Relaxed point defects in GaNi4Si7 (P-43m)

Each is one defect in a periodic cell, named by the atoms that it adds and removes. Nearby atoms may have rearranged, and its site needn't be the most stable one. Unless it was free, the lattice is the bulk crystal's, which may come from another functional.

One interstitial H atom (Ga4HNi16Si28), relaxed in r2SCAN with the lattice free:
49
Lattice="-5.4292 -5.4231 -5.3793 -5.4258 -5.4249 5.3778 -5.4289 5.4262 5.3758" pbc="T T T"
Si -5.421 -2.723 -2.684
Ni -6.818 -4.08 -1.404
Ni -9.45 -1.39 -1.383
Ni -4.033 -1.404 -1.333
Si -10.83 -8.139 -0.011
Ga -10.824 -5.442 -0.008
Si -8.13 -5.444 -0.009
Si -5.462 -2.782 -0.016
Si -10.823 -2.735 -0.023
Si -8.133 -2.738 -0.022
H -3.977 -0.983 0.103
Ni -6.805 -1.408 1.339
Ni -12.213 -6.817 1.373
Ni -9.448 -4.053 1.372
Ni -9.451 1.399 1.384
Si -13.553 -8.142 2.678
Si -10.837 -5.427 2.688
Si -8.123 -5.431 2.691
Si -10.835 -2.713 2.669
Si -8.121 -2.718 2.675
Si -5.4 -2.714 2.661
Si -10.835 -0.017 2.672
Si -8.122 -0.019 2.67
Si -5.396 -0.021 2.662
Si -2.702 -0.021 2.664
Si -8.113 2.703 2.7
Ni -12.247 -4.024 3.965
Ni -6.771 -4.035 3.98
Ni -9.45 -1.392 3.994
Ni -4.022 -1.399 3.985
Ni -6.764 1.341 3.968
Ga -16.231 -5.42 5.363
Si -13.579 -5.422 5.364
Ga -10.963 -5.343 5.393
Si -8.006 -5.349 5.405
Si -13.555 -2.711 5.364
Si -10.842 -2.701 5.359
Si -8.113 -2.7 5.36
Ga -10.848 -0.019 5.362
Si -8.11 -0.02 5.362
Si -8.061 2.626 5.358
Ni -9.444 -4.027 6.724
Ni -9.452 1.373 6.718
Ni -6.778 4.023 6.712
Ni -12.23 -1.393 6.755
Si -10.828 -0.009 8.048
Si -8.129 -0.009 8.045
Si -8.13 2.715 8.032
Si -10.826 -2.719 8.053
